Relaxed surfaces of PdRhGe2 (P21/c)

Miller indices refer to the conventional cell with roughly a = 12.2 Å, b = 5.7 Å, c = 7.2 Å, beta = 92.3°. A slab's termination, or an adsorbate's site, needn't be the most stable one. Unless it was free, the lattice is the bulk crystal's, which may come from another functional.

A (100) slab (16 Ge, 8 Pd and 8 Rh atoms), relaxed in r2SCAN:
32
Lattice="5.6725 0 0 0 7.2394 0 0 0 25.3992" pbc="T T F"
Ge 3.809 0.834 7.324
Ge 4.7 4.453 7.324
Pd 2.846 3.011 8.174
Pd 5.663 6.631 8.174
Pd 5.596 2.299 8.356
Pd 2.913 5.919 8.356
Ge 1.776 0.831 9.135
Ge 1.061 4.451 9.135
Ge 3.926 2.451 10.357
Ge 4.583 6.07 10.357
Rh 0.007 0.922 11.063
Rh 2.829 4.541 11.063
Rh 2.827 0.394 11.336
Rh 0.009 4.014 11.336
Ge 1.739 2.469 12.158
Ge 1.098 6.089 12.158
Ge 4.575 0.503 13.241
Ge 3.934 4.123 13.241
Rh 5.663 2.578 14.063
Rh 2.845 6.198 14.063
Rh 2.844 2.051 14.336
Rh 5.665 5.67 14.336
Ge 1.09 0.522 15.042
Ge 1.747 4.141 15.042
Ge 4.612 2.141 16.264
Ge 3.897 5.761 16.264
Pd 2.759 0.673 17.043
Pd 0.077 4.293 17.043
Pd 2.827 3.581 17.225
Pd 0.01 7.2 17.225
Ge 0.973 2.139 18.075
Ge 1.863 5.758 18.075

A (100) slab with H added as an adsorbate (16 Ge, 1 H, 8 Pd and 8 Rh atoms), relaxed in r2SCAN with the first 22 atoms held:
33
Lattice="5.6725 0 0 0 7.2394 0 0 0 25.3992" pbc="T T F"
Ge 3.809 0.834 6.074
Ge 4.7 4.453 6.074
Pd 2.846 3.011 6.924
Pd 5.663 6.631 6.924
Pd 5.596 2.299 7.106
Pd 2.913 5.919 7.106
Ge 1.776 0.831 7.885
Ge 1.061 4.451 7.885
Ge 3.926 2.451 9.107
Ge 4.583 6.07 9.107
Rh 0.007 0.922 9.813
Rh 2.829 4.541 9.813
Rh 2.827 0.394 10.086
Rh 0.009 4.014 10.086
Ge 1.739 2.469 10.908
Ge 1.098 6.089 10.908
Ge 4.575 0.503 11.991
Ge 3.934 4.123 11.991
Rh 5.663 2.578 12.813
Rh 2.845 6.198 12.813
Rh 2.844 2.051 13.086
Rh 5.665 5.67 13.086
Ge 1.095 0.517 13.773
Ge 1.737 4.138 13.792
Ge 4.599 2.168 15.033
Ge 3.869 5.767 15.017
Pd 2.751 0.676 15.825
Pd 0.053 4.315 15.809
Pd 5.67 7.206 15.94
Pd 2.802 3.61 16.005
Ge 0.945 2.144 16.825
Ge 1.842 5.778 16.81
H 0.527 2.073 18.313

A (100) slab with H added as an adsorbate (16 Ge, 1 H, 8 Pd and 8 Rh atoms), relaxed in r2SCAN with the first 22 atoms held:
33
Lattice="5.6725 0 0 0 7.2394 0 0 0 25.3992" pbc="T T F"
Ge 3.809 0.834 6.074
Ge 4.7 4.453 6.074
Pd 2.846 3.011 6.924
Pd 5.663 6.631 6.924
Pd 5.596 2.299 7.106
Pd 2.913 5.919 7.106
Ge 1.776 0.831 7.885
Ge 1.061 4.451 7.885
Ge 3.926 2.451 9.107
Ge 4.583 6.07 9.107
Rh 0.007 0.922 9.813
Rh 2.829 4.541 9.813
Rh 2.827 0.394 10.086
Rh 0.009 4.014 10.086
Ge 1.739 2.469 10.908
Ge 1.098 6.089 10.908
Ge 4.575 0.503 11.991
Ge 3.934 4.123 11.991
Rh 5.663 2.578 12.813
Rh 2.845 6.198 12.813
Rh 2.844 2.051 13.086
Rh 5.665 5.67 13.086
Ge 1.095 0.522 13.828
Ge 1.745 4.133 13.826
Ge 4.614 2.132 14.977
Ge 3.861 5.73 15.013
Pd 2.775 0.63 15.842
Pd 0.042 4.267 15.798
Pd 2.788 3.564 16.044
Pd 5.655 7.201 15.983
Ge 1.8 5.741 16.833
H 2.502 2.039 16.98
Ge 0.608 2.135 17.169

A (100) slab with CO added as an adsorbate (1 C, 16 Ge, 1 O, 8 Pd and 8 Rh atoms), relaxed in r2SCAN with the first 22 atoms held:
34
Lattice="5.6725 0 0 0 7.2394 0 0 0 25.3992" pbc="T T F"
Ge 3.809 0.834 6.074
Ge 4.7 4.453 6.074
Pd 2.846 3.011 6.924
Pd 5.663 6.631 6.924
Pd 5.596 2.299 7.106
Pd 2.913 5.919 7.106
Ge 1.776 0.831 7.885
Ge 1.061 4.451 7.885
Ge 3.926 2.451 9.107
Ge 4.583 6.07 9.107
Rh 0.007 0.922 9.813
Rh 2.829 4.541 9.813
Rh 2.827 0.394 10.086
Rh 0.009 4.014 10.086
Ge 1.739 2.469 10.908
Ge 1.098 6.089 10.908
Ge 4.575 0.503 11.991
Ge 3.934 4.123 11.991
Rh 5.663 2.578 12.813
Rh 2.845 6.198 12.813
Rh 2.844 2.051 13.086
Rh 5.665 5.67 13.086
Ge 1.08 0.523 13.766
Ge 1.767 4.133 13.881
Ge 4.564 2.147 14.962
Ge 3.844 5.724 15.001
Pd 2.697 0.667 15.753
Pd 0.063 4.284 15.786
Pd 5.6 7.192 15.911
Pd 2.829 3.573 16.246
Ge 1.757 5.832 16.836
Ge 0.808 2.096 16.875
C 3.419 3.303 18.124
O 3.708 3.246 19.222
